Relaxed structures: amorphous SiO2/HfO2 with an oxide layer of 75% Mg and 25% Cs

Each slab has the added oxide between SiO2 below and HfO2 above. Learned potentials melted, quenched and relaxed it. DFT then relaxed only its middle, for up to 12 steps.

A slab (Cs2Hf24Mg6O103Si24), relaxed in r2SCAN:
159
Lattice="10.5 0 0 0 10.5 0 0 0 29" pbc="T T F"
O 8.038 7.598 5.357
O 1.297 8.131 5.443
O 9.515 9.741 5.38
O 1.598 0.231 5.607
O 1.614 5.299 5.56
O 8.597 4.931 5.743
O 6.602 9.758 5.836
O 2.584 2.646 5.857
Si 0.568 9.525 5.94
Si 8.099 9.102 5.987
O 4.185 0.449 6.318
Si 8.619 6.443 6.321
Si 1.216 6.733 6.284
Si 2.69 1.112 6.44
O 0.085 3.268 6.355
Si 1.607 3.85 6.365
O 10.165 6.702 6.723
Si 9.147 3.828 6.819
O 7.977 2.748 6.984
Si 5.559 10.349 6.976
O 2.138 6.81 7.619
O 8.351 9.051 7.599
O 0.426 9.484 7.567
O 6.371 1.012 7.723
O 7.773 6.522 7.694
O 2.039 4.202 7.883
O 2.243 1.185 8.009
O 9.152 0.88 8.184
Si 7.746 1.691 8.18
O 5.19 9.317 8.208
O 9.245 4.48 8.327
Si 9.56 9.828 8.354
Si 2.451 5.575 8.631
Si 8.066 5.465 8.874
O 4.051 5.562 8.877
O 6.657 4.666 8.954
Si 2.878 0.949 9.483
O 4.531 1.103 9.586
O 7.174 2.046 9.721
Si 5.305 5.057 9.832
O 1.441 5.756 9.849
O 9.551 9.532 9.926
O 2.575 9.876 9.938
Mg 5.48 9.723 9.993
O 8.582 5.987 10.33
Si 5.654 2.056 10.414
O 2.327 2.085 10.5
O 5.013 3.553 10.457
O 5.543 6.092 11.031
O 7.05 8.998 11.044
Si 8.618 9.328 11.249
Si 1.668 5.924 11.413
Si 2.736 9.029 11.365
O 2.306 7.44 11.578
Si 9.249 6.419 11.719
O 4.362 9.102 11.664
O 5.636 1.312 11.83
O 2.447 4.585 11.918
O 9.331 8 11.871
Si 2.125 2.908 11.956
Mg 5.797 7.717 12.021
O 0.198 5.831 12.096
O 0.612 2.566 12.338
O 8.972 10.482 12.318
Mg 0.38 0.641 12.427
O 2.059 10.046 12.408
Mg 3.933 0.607 12.678
O 3.185 2.329 13.002
O 8.328 5.989 13.019
Cs 5.388 4.039 13.383
O 6.433 7.461 14.094
Si 8 7.04 14.227
Mg 8.774 10.186 14.265
O 0.111 0.393 14.393
Cs 9.743 3.607 14.569
O 9.01 8.238 14.665
O 2.908 0.09 15.013
Si 1.32 0.404 15.409
O 7.431 0.586 15.431
O 7.98 6.226 15.656
O 4.461 7.923 15.751
O 1.258 1.824 16.223
O 5.659 4.973 16.32
Hf 6.083 6.863 16.288
Mg 9.693 7.193 16.304
O 0.417 5.657 16.511
Hf 3.47 9.389 16.483
O 1.179 9.613 16.468
Si 6.637 0.896 16.747
O 6.051 2.402 16.953
O 5.362 10.294 17.074
Si 6.208 3.954 17.48
O 7.753 4.169 17.887
O 7.721 7.786 17.852
O 2.632 8.09 17.974
O 2.684 0.405 18.115
O 7.513 0.381 18.098
Hf 1.351 2.209 18.117
O 2.503 3.936 18.1
O 10.464 7.627 18.128
Hf 1 5.446 18.263
O 5.22 7.411 18.275
O 10.455 3.613 18.582
Hf 6.373 9.107 18.552
Hf 0.985 9.352 18.553
O 10.491 0.776 18.661
O 5.311 4.441 18.744
Hf 8.718 4.182 19.616
Hf 8.962 7.458 19.616
Hf 3.674 7.651 19.601
Hf 8.815 0.465 19.708
O 4.861 2.125 19.728
Hf 3.754 3.832 19.696
Hf 3.748 0.591 19.806
O 10.117 5.771 19.754
O 4.861 9.389 19.857
O 2.703 5.839 19.963
O 9.997 9.23 19.968
O 2.298 2.205 20.126
O 8.068 2.292 20.172
O 7.65 5.86 20.201
O 2.3 9.232 20.196
O 7.553 9.259 20.169
O 3.563 0.532 21.822
O 8.814 0.531 21.826
O 3.561 4.032 21.824
O 8.813 4.031 21.828
O 3.564 7.532 21.82
O 8.815 7.53 21.826
O 1.035 0.531 22.014
O 6.285 0.532 22.018
O 1.033 4.032 22.018
O 6.283 4.029 22.017
O 1.034 7.532 22.017
O 6.287 7.53 22.017
Hf 2.149 2.283 22.305
Hf 7.401 2.282 22.31
Hf 2.149 5.783 22.304
Hf 7.4 5.78 22.308
Hf 2.151 9.282 22.303
Hf 7.402 9.281 22.308
Hf 4.813 0.53 23.407
Hf 10.066 0.53 23.409
Hf 4.812 4.029 23.408
Hf 10.063 4.031 23.412
Hf 4.814 7.53 23.405
Hf 10.064 7.531 23.41
O 0.712 2.28 23.831
O 3.518 2.283 23.78
O 5.96 2.28 23.835
O 8.77 2.283 23.785
O 0.711 5.782 23.833
O 3.517 5.786 23.779
O 5.958 5.779 23.83
O 8.768 5.783 23.784
O 0.712 9.281 23.83
O 3.519 9.284 23.777
O 5.96 9.28 23.83
O 8.769 9.284 23.783

A slab (Cs2Hf24Mg6O103Si24), relaxed in r2SCAN:
159
Lattice="10.5 0 0 0 10.5 0 0 0 29" pbc="T T F"
O 6.117 7.909 5.432
O 3.55 8.438 5.371
O 8.722 7.001 5.603
O 0.806 8.001 5.565
O 2.307 5.9 5.812
O 5.354 0.035 6.03
Si 2.321 7.546 5.993
O 6.654 5.325 6.073
Si 4.986 8.916 6.057
Si 7.18 6.887 6.163
O 6.625 2.439 6.434
Si 10.06 7.42 6.469
O 7.717 10.283 6.899
Si 6.469 0.862 6.955
O 0.992 3.598 7.006
Si 6.401 3.985 7.016
Si 1.484 5.181 7.06
O 0.138 6.085 7.23
O 9.618 8.591 7.521
O 4.889 4.062 7.585
O 7.299 7.582 7.649
O 2.421 7.739 7.608
O 4.834 8.659 7.664
Si 8.091 9.01 7.886
O 7.447 4.266 8.215
Si 1.266 2.675 8.341
O 2.571 5.163 8.286
O 0.709 1.144 8.453
O 2.889 2.609 8.532
Si 3.432 8.661 8.458
O 2.777 10.134 8.45
O 6.251 1.048 8.579
Si 3.678 4.028 8.652
Si 1.351 10.38 9.306
O 7.629 9.387 9.379
O 0.67 3.528 9.621
O 0.547 9.085 9.585
Si 6.762 0.179 9.845
Si 7.569 4.612 9.784
O 3.713 8.046 9.916
O 4.282 4.225 10.118
O 9.088 4.956 10.341
O 6.458 5.716 10.286
O 7.152 3.234 10.505
O 5.429 10.358 10.676
O 1.642 0.469 10.875
O 7.826 0.807 10.883
Si 10.303 3.936 10.901
Si 5.148 5.14 11.127
Cs 9.538 7.892 11.416
Si 7.988 2.281 11.48
O 9.549 2.635 11.496
Si 3.635 7.785 11.485
O 3.904 6.201 11.686
O 2.295 8.549 12.087
O 0.607 4.557 12.177
Si 5.059 10.062 12.217
Si 2.072 10.182 12.192
O 4.864 8.471 12.305
O 3.6 0.317 12.454
O 5.55 4.505 12.5
O 7.39 2.427 12.956
O 6.23 0.081 13.166
O 2.707 3.202 13.309
Mg 3.917 4.85 13.421
O 1.135 0.009 13.546
Si 1.381 4.122 13.621
Si 6.753 1.379 13.99
Mg 3.498 1.499 14.072
O 2.113 5.493 14.219
O 5.449 1.981 14.743
O 0.459 3.529 14.777
O 4.077 10.087 14.835
Cs 8.026 4.921 14.869
O 7.93 1.007 14.983
Si 0.62 10.136 15.09
O 4.571 4.908 15.258
O 3.815 7.512 15.507
O 9.733 9.328 15.468
O 1.687 9.008 15.593
Si 3.344 9.004 15.726
O 3.196 1.825 15.946
Hf 2.965 5.864 16.127
O 0.419 0.867 16.165
Mg 1.433 2.708 16.263
Hf 4.7 3.245 16.263
Mg 4.853 0.452 16.515
Hf 8.601 0.436 16.715
O 6.541 3.413 16.991
O 1.178 6.475 17.038
O 3.012 4.008 17.202
O 8.913 6.687 17.165
Hf 10.332 8.033 17.177
O 3.685 9.545 17.244
O 6.683 10.357 17.182
O 8.656 2.078 17.909
O 4.771 1.853 18.059
O 3.533 6.308 18.099
O 8.941 9.453 18.095
Mg 1.118 0.656 18.225
O 1.201 2.571 18.28
O 1.225 9.266 18.316
O 6.577 6.029 18.498
Hf 6.576 2.723 18.801
Hf 1.406 6.013 19.024
Hf 8.554 6.063 19.038
Hf 6.892 9.441 19.009
Hf 3.203 2.779 19.07
O 10.269 4.757 19.066
O 10.316 7.354 19.223
Hf 3.22 9.283 19.173
O 5.126 8.473 19.264
Hf 9.857 2.703 19.398
O 4.987 4.005 19.417
Hf 4.937 6.085 19.425
O 2.72 0.748 19.641
O 10.344 0.832 19.71
O 7.876 4.031 19.743
O 7.066 0.799 19.769
Mg 10.193 9.367 19.809
O 2.355 4.417 19.879
O 2.408 7.631 19.902
O 7.768 7.835 19.864
O 3.732 2.528 21.428
O 8.982 2.525 21.426
O 3.733 6.017 21.426
O 8.982 6.022 21.426
O 3.736 9.518 21.422
O 8.988 9.52 21.425
O 1.202 2.521 21.617
O 6.453 2.522 21.62
O 1.204 6.019 21.617
O 6.454 6.02 21.622
O 1.208 9.521 21.624
O 6.459 9.519 21.614
Hf 2.319 0.772 21.907
Hf 7.571 0.772 21.902
Hf 2.323 4.271 21.909
Hf 7.572 4.271 21.908
Hf 2.323 7.769 21.904
Hf 7.574 7.77 21.908
Hf 4.985 2.521 23.013
Hf 10.234 2.521 23.011
Hf 4.985 6.019 23.014
Hf 10.236 6.02 23.011
Hf 4.987 9.518 23.006
Hf 10.235 9.519 23.013
O 0.879 0.772 23.436
O 3.688 0.773 23.378
O 6.129 0.768 23.427
O 8.936 0.774 23.379
O 0.883 4.268 23.434
O 3.689 4.278 23.387
O 6.133 4.267 23.438
O 8.94 4.278 23.384
O 0.884 7.768 23.434
O 3.692 7.771 23.376
O 6.134 7.772 23.434
O 8.942 7.772 23.383

A slab (Cs2Hf24Mg6O103Si24), relaxed in r2SCAN:
159
Lattice="10.5 0 0 0 10.5 0 0 0 28" pbc="T T F"
O 10.174 3.996 5.076
O 0.719 6.55 5.144
O 10.313 9.225 5.237
O 7.575 3.194 5.378
O 9.475 1.37 5.467
O 2.319 4.42 5.455
O 6.128 1.006 5.554
O 4.923 3.544 5.729
Si 0.816 5 5.708
Si 9.132 2.937 5.785
Si 0.765 8.012 5.847
O 2.261 8.677 5.908
O 4.152 6.164 5.997
Si 10.264 0.127 6.121
Si 6.217 2.586 6.055
O 5.412 8.695 6.131
Si 3.755 4.588 6.227
O 3.888 0.28 6.307
O 1.303 0.606 6.337
Si 5.433 10.312 6.448
Si 2.505 10.096 6.71
Si 4.936 7.294 6.873
O 0.504 5.069 7.306
O 6.242 6.45 7.32
O 9.269 3.171 7.389
O 0.287 7.834 7.392
O 9.679 10.195 7.584
O 6.409 2.52 7.68
O 8.171 8.088 7.741
O 3.454 4.271 7.791
O 6.099 10.469 7.931
Si 9.619 8.668 8.142
Si 9.75 4.507 8.174
O 4.032 7.667 8.177
O 8.523 5.543 8.3
Si 7.463 6.754 8.313
O 2.544 9.824 8.302
Si 6.594 1.3 8.742
Si 3.28 8.666 9.219
O 8.109 1.254 9.276
Si 3.228 4.15 9.395
O 10.242 4.326 9.658
O 9.834 8.732 9.715
O 2.079 3.02 9.848
O 7.033 6.854 9.876
O 5.572 1.494 9.985
O 2.551 5.488 9.971
O 2.054 7.944 9.957
O 4.699 3.9 10.081
O 4.322 9.133 10.4
Si 0.652 3.428 10.627
Si 8.51 1.836 10.725
O 10.104 2.144 10.811
Si 5.618 2.824 10.923
Si 1.87 6.621 10.893
O 7.342 2.989 11.075
O 0.194 6.654 11.15
Si 10.012 8.156 11.2
Si 7.277 6.887 11.5
O 8.386 0.596 11.769
O 8.509 7.955 11.78
Si 4.947 8.906 11.92
O 0.882 4.143 12.007
O 5.87 7.552 12.042
O 0.408 9.137 12.133
Cs 2.545 1.172 12.222
O 7.793 5.545 12.248
O 5.986 10.15 12.234
O 2.482 6.784 12.323
O 5.036 2.767 12.385
Mg 9.905 5.309 12.778
Mg 9.861 0.024 12.989
Si 7.245 0.299 12.996
O 3.792 9.038 13.036
Mg 7.398 3.757 13.376
Mg 1.786 8.215 13.399
O 7.194 1.718 13.688
O 8.212 9.751 13.822
O 9.274 3.764 13.91
O 0.096 1.372 14.019
Cs 3.445 4.922 14.005
Mg 5.372 2.107 14.232
O 10.369 7.317 14.404
Si 10.246 2.743 14.744
O 6.106 3.843 14.854
Mg 4.083 9.363 14.967
O 5.332 0.358 15.097
O 1.111 3.573 15.102
Hf 8.627 8.23 15.07
O 7.118 7.04 15.333
O 2.288 8.531 15.274
O 9.759 2.563 16.369
Hf 0.977 7.472 16.355
O 9.921 8.831 16.532
O 4.452 2.363 16.607
O 2.026 5.692 16.599
O 7.425 9.335 16.556
O 4.718 5.792 16.664
O 9.977 5.848 16.702
Hf 5.864 3.939 16.791
O 4.795 8.985 16.8
Hf 0.658 4.208 16.939
Hf 6.096 0.427 16.983
Hf 6.125 7.309 17.065
O 7.075 2.334 17.181
O 7.118 5.306 17.532
O 2.433 0.424 17.922
O 2.245 7.696 18.04
Hf 8.831 2.013 18.214
O 2.148 3.756 18.224
Hf 3.402 5.745 18.181
Hf 8.832 9.26 18.239
Hf 3.393 2.141 18.255
Hf 8.816 5.927 18.339
Hf 3.429 9.259 18.295
O 7.563 7.598 18.443
O 7.593 0.38 18.487
O 9.784 3.962 18.643
O 4.878 0.482 18.676
O 10.059 0.481 18.687
O 4.712 4.017 18.686
O 4.745 7.341 18.766
O 10.065 7.514 18.789
O 3.619 2.224 20.368
O 8.87 2.226 20.373
O 3.611 5.71 20.371
O 8.861 5.71 20.373
O 3.618 9.213 20.37
O 8.87 9.213 20.371
O 0.894 2.215 20.563
O 6.145 2.219 20.566
O 0.887 5.712 20.567
O 6.137 5.718 20.572
O 0.894 9.21 20.559
O 6.14 9.215 20.566
Hf 5.029 0.468 20.855
Hf 10.28 0.462 20.853
Hf 5.024 3.966 20.858
Hf 10.271 3.962 20.859
Hf 5.024 7.465 20.858
Hf 10.275 7.461 20.855
Hf 2.361 2.215 21.951
Hf 7.612 2.218 21.955
Hf 2.356 5.71 21.955
Hf 7.607 5.715 21.959
Hf 2.36 9.21 21.951
Hf 7.61 9.215 21.953
O 3.652 0.467 22.319
O 8.903 0.467 22.32
O 3.648 3.964 22.329
O 8.898 3.966 22.334
O 3.648 7.463 22.326
O 8.9 7.463 22.324
O 1.213 0.461 22.378
O 6.463 0.466 22.381
O 1.206 3.962 22.385
O 6.456 3.966 22.387
O 1.209 7.463 22.383
O 6.459 7.47 22.388

A slab (Cs2Hf24Mg6O103Si24), relaxed in r2SCAN:
159
Lattice="10.5 0 0 0 10.5 0 0 0 29" pbc="T T F"
O 3.506 0.895 5.341
O 6.03 0.002 5.468
O 0.724 1.404 5.491
O 8.492 1.073 5.569
O 3.828 8.836 5.78
Si 4.524 10.298 6.004
Si 2.151 1.126 6.224
Si 9.848 1.529 6.348
O 1.508 7.546 6.341
Si 7.138 0.727 6.414
O 7.426 4.479 6.397
O 4.62 3.964 6.453
O 1.972 4.996 6.55
O 9.909 5.659 6.631
O 9.697 3.078 6.755
Si 2.565 8.672 6.824
O 1.912 10.171 6.946
O 6.497 2.115 6.984
Si 0.924 6.165 7.015
O 2.488 2.455 7.12
Si 6.124 3.7 7.056
Si 3.104 3.962 7.12
Si 8.919 4.444 7.103
O 4.598 0.019 7.642
O 7.571 10.186 7.597
O 9.974 0.565 7.661
O 3.237 8.404 8.299
Si 8.942 10.105 8.479
O 6.092 4.233 8.599
O 3.309 4.565 8.585
O 0.801 6.593 8.584
O 8.658 4.427 8.722
O 9.435 8.549 8.714
Si 4.135 9.627 8.927
Si 10.302 7.456 9.467
Si 7.323 4.043 9.647
O 1.071 3.669 9.66
O 3.321 0.26 9.774
O 5.349 9.078 9.841
O 8.784 0.21 9.968
Si 2.548 4.258 9.985
O 9.356 6.441 10.221
O 7.096 2.586 10.382
O 0.862 8.093 10.523
O 9.414 2.444 10.684
O 3.332 2.936 10.694
O 7.122 5.248 10.738
O 1.258 1.277 10.811
O 2.462 5.706 10.842
Si 2.93 1.338 10.931
Si 0.441 2.745 10.89
Si 8.112 1.383 11.037
O 7.409 7.974 11.065
Si 8.06 6.494 11.184
Si 6.312 9.197 11.155
O 6.859 0.192 11.388
Si 1.966 7.167 11.428
Mg 1.243 9.874 11.572
O 2.896 8.393 11.755
O 0.833 3.536 12.2
O 3.188 0.621 12.333
O 5.466 8.756 12.5
O 8.766 6.129 12.573
Mg 0.038 5.157 12.665
O 8.495 1.477 12.794
O 1.048 6.848 12.773
O 0.017 9.382 13.022
Cs 4.863 3.396 13.284
Mg 3.612 9.394 13.259
Si 0.601 8.114 13.898
Si 6.043 8.301 14.008
Mg 8.907 10.136 14.004
O 6.522 6.774 14.104
O 7.786 3.798 14.243
Si 8.426 2.307 14.285
O 7.198 9.344 14.398
O 10.198 4.909 14.516
O 2.026 8.544 14.511
Hf 8.36 5.747 14.56
O 9.854 7.547 14.778
O 4.765 8.832 14.895
O 9.906 2.215 15.034
O 7.55 1.291 15.166
O 4.849 1.321 15.33
O 2.287 2.968 15.3
Hf 0.729 3.927 15.871
Hf 6.228 0.028 16.034
O 9.45 9.904 15.968
Mg 3.051 9.028 16.141
O 1.891 0.32 16.272
Hf 3.381 1.792 16.533
O 8.303 6.213 16.452
Hf 0.072 0.869 16.641
O 1.32 5.585 16.781
Cs 5.433 5.84 16.761
Hf 8.963 8.057 16.82
O 6.974 8.753 17.023
O 4.304 10.193 17.241
O 3.928 3.536 17.415
O 0.222 2.838 17.494
O 2.992 7.57 17.553
O 0.404 7.99 17.62
Si 1.518 6.827 17.773
O 6.889 0.661 17.891
O 0.02 0.561 18.602
O 3.002 1.518 18.65
O 8.707 8.257 18.836
Hf 6.956 9.252 19.002
Hf 3.693 10.24 19.136
Hf 3.668 3.379 19.347
O 1.725 6.375 19.325
O 5.083 8.279 19.274
Mg 0.009 9.167 19.371
Hf 0.117 2.386 19.532
Hf 7.117 1.76 19.61
Hf 3.646 6.978 19.594
O 8.742 2.946 19.664
O 4.558 5.293 19.65
O 5.476 2.782 19.813
O 1.943 9.587 19.893
O 5.465 0.095 20
O 1.689 3.544 19.964
O 8.319 10.498 20.011
O 3.465 1.232 21.586
O 6.969 1.233 21.588
O 10.47 1.234 21.582
O 3.457 6.484 21.579
O 6.961 6.482 21.575
O 10.472 6.483 21.579
O 3.468 3.956 21.779
O 6.973 3.958 21.776
O 10.471 3.957 21.781
O 3.464 9.207 21.78
O 6.966 9.207 21.771
O 10.465 9.208 21.774
Hf 1.719 5.074 22.067
Hf 5.218 5.073 22.061
Hf 8.722 5.071 22.063
Hf 1.714 10.325 22.067
Hf 5.216 10.324 22.07
Hf 8.717 10.325 22.066
Hf 3.47 2.487 23.17
Hf 6.971 2.49 23.17
Hf 10.471 2.485 23.17
Hf 3.462 7.735 23.164
Hf 6.964 7.737 23.159
Hf 10.465 7.738 23.164
O 1.717 1.193 23.542
O 5.219 1.194 23.543
O 8.724 1.194 23.54
O 1.715 6.444 23.541
O 5.212 6.444 23.529
O 8.715 6.446 23.53
O 1.721 3.636 23.597
O 5.222 3.636 23.59
O 8.72 3.637 23.597
O 1.711 8.887 23.594
O 5.216 8.884 23.592
O 8.712 8.886 23.591

A slab (Cs2Hf24Mg6O103Si24), relaxed in r2SCAN:
159
Lattice="10.5 0 0 0 10.5 0 0 0 29" pbc="T T F"
O 4.682 3.587 5.433
O 3.889 1.062 5.518
O 7.399 4.626 5.545
O 5.248 6.187 5.511
O 4.439 8.883 5.608
O 2.062 2.992 5.87
Si 5.783 4.693 5.929
O 0.279 1.008 5.95
O 9.86 3.636 6.121
Si 3.622 2.554 6.157
O 8.658 9.953 6.206
O 9.553 6.292 6.279
Si 5.192 7.603 6.306
Si 4.602 10.347 6.315
Si 0.587 2.57 6.442
Si 8.778 4.847 6.446
O 6.201 0.14 6.482
O 6.732 8.081 6.583
O 0.325 8.695 6.717
Si 10.162 10.208 6.747
Si 7.301 9.563 6.985
Si 10.303 7.266 7.371
O 5.727 4.439 7.521
O 4.367 7.405 7.676
O 3.867 2.398 7.776
O 4.069 10.345 7.86
O 8.222 4.952 7.992
O 1.017 6.368 7.987
O 0.714 2.523 8.058
O 10.142 0.188 8.301
O 9.318 7.638 8.615
O 7.586 9.566 8.588
Si 6.739 4.906 8.679
Si 4.22 1.172 8.802
Si 10.347 1.604 9.069
Si 4.479 6.776 9.149
O 8.853 2.227 9.178
O 5.894 6.064 9.38
Si 1.674 6.795 9.422
O 1.861 8.357 9.374
O 5.685 1.344 9.456
O 3.148 5.994 9.542
Si 8.474 8.624 9.599
O 6.885 3.859 9.896
O 3.244 0.824 10.082
O 4.751 8.131 10.096
Mg 3.13 9.248 10.297
Si 8.162 3.014 10.399
O 0.495 1.539 10.53
O 7.411 7.789 10.507
O 0.826 6.341 10.71
O 9.317 9.46 10.703
Si 6.128 1.038 11
O 9.257 3.991 11.053
Si 6.037 8.317 11.198
O 6.208 9.962 11.27
O 7.471 1.868 11.378
Si 3.449 0.859 11.794
O 4.891 1.591 11.938
Si 0.648 1.506 12.146
O 3.386 9.813 12.142
Si 0.928 6.742 12.307
Si 9.569 9.343 12.337
O 2.256 1.72 12.432
O 5.573 7.56 12.492
Si 9.72 4.186 12.623
O 10.328 7.934 12.623
O 0.126 0.076 12.678
Cs 4.816 4.63 12.834
O 2.394 7.101 12.806
O 10.463 2.737 12.913
O 0.285 5.36 12.943
O 8.23 9.467 13.218
O 8.388 4.343 13.462
Mg 3.945 8.203 13.454
O 5.186 9.52 14.441
Hf 6.94 0.085 14.51
O 6.155 1.93 14.511
Mg 7.904 2.864 14.513
O 8.734 1.125 14.768
Cs 7.851 6.918 14.851
O 4.22 7.368 15.633
O 4.683 4.185 15.884
Hf 10.108 0.772 16.129
O 10.27 3.129 16.084
O 1.523 1.21 16.349
Mg 1.759 3.216 16.324
O 7.629 3.616 16.261
Hf 5.391 2.394 16.43
Hf 4.748 9.276 16.416
O 6.64 10.489 16.426
O 4.191 0.719 16.548
O 9.851 9.395 16.701
Si 9.088 3.98 16.802
O 9.462 5.571 16.892
Hf 4.191 5.874 16.907
O 2.342 4.984 17.206
O 2.784 9.284 17.379
O 3.417 2.689 17.704
O 6.048 5.883 17.695
O 9.502 1.026 18
O 5.868 8.757 18.017
Hf 2.725 0.79 18.065
O 6.176 2.259 18.215
O 9.199 3.687 18.433
Mg 6.261 0.279 18.63
O 3.868 7.121 18.705
Hf 9.581 9.33 18.662
Hf 9.612 5.992 18.821
O 0.473 7.61 18.811
O 8.333 7.664 18.752
O 1.354 2.308 19.035
Hf 2.595 4.038 18.986
Mg 6.254 4.022 19.029
Hf 2.353 8.317 19.045
Hf 6.354 7.206 19.078
O 4.136 0.03 19.399
Hf 9.977 2.214 19.439
O 0.987 10.151 19.393
O 4.395 4.701 19.477
O 0.818 5.005 19.54
O 7.964 10.298 19.541
O 7.738 5.358 19.574
O 2.617 3.64 21.106
O 6.115 3.639 21.105
O 9.611 3.641 21.108
O 2.626 8.89 21.102
O 6.127 8.889 21.107
O 9.622 8.892 21.103
O 2.619 0.919 21.296
O 6.12 0.918 21.303
O 9.619 0.922 21.299
O 2.62 6.168 21.3
O 6.122 6.169 21.302
O 9.621 6.169 21.301
Hf 0.869 5.055 21.589
Hf 4.37 5.056 21.587
Hf 7.869 5.054 21.59
Hf 0.869 10.306 21.582
Hf 4.369 10.305 21.586
Hf 7.87 10.305 21.589
Hf 2.617 2.391 22.689
Hf 6.116 2.393 22.691
Hf 9.616 2.391 22.693
Hf 2.623 7.643 22.688
Hf 6.124 7.642 22.692
Hf 9.623 7.642 22.689
O 0.869 1.244 23.113
O 4.364 1.247 23.112
O 7.868 1.244 23.117
O 0.862 3.687 23.062
O 4.365 3.69 23.063
O 7.86 3.687 23.066
O 0.873 6.496 23.116
O 4.372 6.499 23.112
O 7.874 6.495 23.117
O 0.872 8.938 23.055
O 4.374 8.941 23.063
O 7.875 8.938 23.065

A slab (Cs2Hf24Mg6O103Si24), relaxed in r2SCAN:
159
Lattice="10.5 0 0 0 10.5 0 0 0 29" pbc="T T F"
O 6.337 0.711 5.433
O 6.951 3.549 5.363
O 4.456 2.57 5.733
O 8.089 6.135 5.688
O 9.718 8.455 5.745
Si 6.037 2.273 5.874
O 7.079 8.586 5.915
O 1.895 8.942 5.897
O 0.237 0.528 6.04
Si 7.242 4.876 6.335
Si 8.378 7.651 6.28
Si 0.393 9.435 6.339
O 2.039 2.406 6.37
O 3.613 6.975 6.424
O 4.548 9.423 6.404
Si 6.135 9.835 6.354
O 5.799 5.492 6.729
Si 3.227 8.515 6.752
Si 0.662 1.818 6.946
O 9.952 2.892 6.861
Si 3.451 2.865 6.989
O 3.433 4.455 7.271
Si 4.321 5.8 7.295
O 6.229 2.314 7.472
O 8.01 4.345 7.68
O 8.595 7.397 7.868
O 6.647 10.227 7.851
O 0.296 9.447 7.952
Si 8.977 3.139 8.143
O 2.76 8.645 8.326
O 3.767 2.085 8.406
Si 6.831 1.205 8.472
O 0.946 1.65 8.557
O 8.358 1.677 8.575
O 4.397 6.359 8.791
Si 1.286 8.733 9.013
O 0.512 7.299 9.19
Si 9.355 7.296 9.305
O 9.676 3.648 9.511
O 5.94 1.243 9.791
Si 4.583 2.107 9.792
Si 0.582 0.89 9.97
O 8.845 6.014 10.111
O 5.061 3.596 10.176
O 8.993 8.56 10.205
O 1.359 9.906 10.164
Si 4.718 6.773 10.348
O 9.582 0.57 10.497
O 5.353 8.259 10.581
Si 9.068 4.536 10.729
O 3.649 1.421 10.889
O 1.104 2.043 10.963
O 5.841 5.827 11.043
O 7.606 3.918 11.151
O 3.352 6.61 11.221
Si 8.822 9.816 11.193
Si 6.035 4.253 11.297
O 7.217 10.036 11.289
Si 2.467 2.04 11.787
Si 6 9.111 11.834
O 10.04 4.557 11.99
O 2.888 3.523 12.272
O 4.855 9.917 12.638
O 9.383 9.523 12.672
O 5.51 3.756 12.773
Si 2.921 6.569 12.805
O 1.351 6.27 12.893
O 2.227 1.137 13.066
O 6.594 8.203 13.106
Mg 2.949 9.887 13.138
Si 4.001 3.861 13.43
Si 0.099 5.296 13.366
O 3.326 7.96 13.508
O 3.76 5.451 13.684
Mg 8.564 7.971 13.691
O 9.429 6.26 13.933
Mg 9.526 0.184 14.264
O 0.642 4.141 14.355
Mg 1.573 2.439 14.502
Hf 5.115 8.835 14.557
O 3.712 2.923 14.711
O 0.711 0.727 15.066
O 8.4 1.509 15.074
O 3.398 9.959 15.14
O 8.815 9.118 15.337
Cs 7.66 4.343 15.367
O 5.975 10.395 15.354
Mg 4.366 1.247 15.837
O 5.682 7.504 15.908
O 0.975 8.193 16.17
Hf 1.673 10.177 16.312
Hf 7.448 0.697 16.466
Cs 2.504 5.724 16.5
Hf 9.68 8.374 16.932
O 5.857 1.829 17.019
O 2.782 1.21 17.159
O 8.215 6.72 17.64
O 0.061 10.039 17.63
O 7.699 9.436 17.699
Hf 6.18 7.707 17.779
O 8.085 2.09 18.167
O 0.759 2.672 18.41
O 4.395 3.491 18.443
O 4.93 9.091 18.39
O 4.921 6.33 18.464
Hf 2.683 2.308 18.922
Hf 6.041 2.288 18.962
O 9.773 8.107 19.266
Hf 9.647 2.529 19.395
O 4.375 1.154 19.486
Hf 8.758 6.376 19.535
Mg 0.673 9.627 19.52
O 9.283 4.507 19.603
Hf 8.236 9.731 19.594
O 2.272 8.386 19.731
Hf 4.497 5.004 19.76
Hf 3.795 9.731 19.825
O 9.623 0.539 19.921
O 2.008 0.588 19.941
O 6.424 4.191 19.917
O 7.187 7.766 19.936
O 6.878 0.635 19.997
O 2.575 4.233 19.973
O 0.254 2.53 21.558
O 5.502 2.53 21.564
O 0.254 6.03 21.559
O 5.503 6.029 21.565
O 0.254 9.529 21.56
O 5.504 9.529 21.564
O 2.781 2.525 21.76
O 8.029 2.525 21.76
O 2.781 6.025 21.758
O 8.03 6.026 21.759
O 2.782 9.525 21.756
O 8.031 9.524 21.76
Hf 1.669 0.775 22.043
Hf 6.918 0.774 22.049
Hf 1.668 4.275 22.043
Hf 6.917 4.275 22.048
Hf 1.668 7.775 22.042
Hf 6.917 7.775 22.048
Hf 4.254 2.523 23.149
Hf 9.506 2.524 23.144
Hf 4.253 6.024 23.148
Hf 9.505 6.025 23.145
Hf 4.253 9.523 23.147
Hf 9.506 9.523 23.146
O 0.3 0.778 23.516
O 5.549 0.777 23.521
O 0.3 4.276 23.515
O 5.549 4.277 23.523
O 0.301 7.777 23.517
O 5.549 7.778 23.522
O 3.109 0.774 23.571
O 8.361 0.774 23.572
O 3.108 4.276 23.571
O 8.361 4.275 23.571
O 3.108 7.774 23.57
O 8.36 7.774 23.573
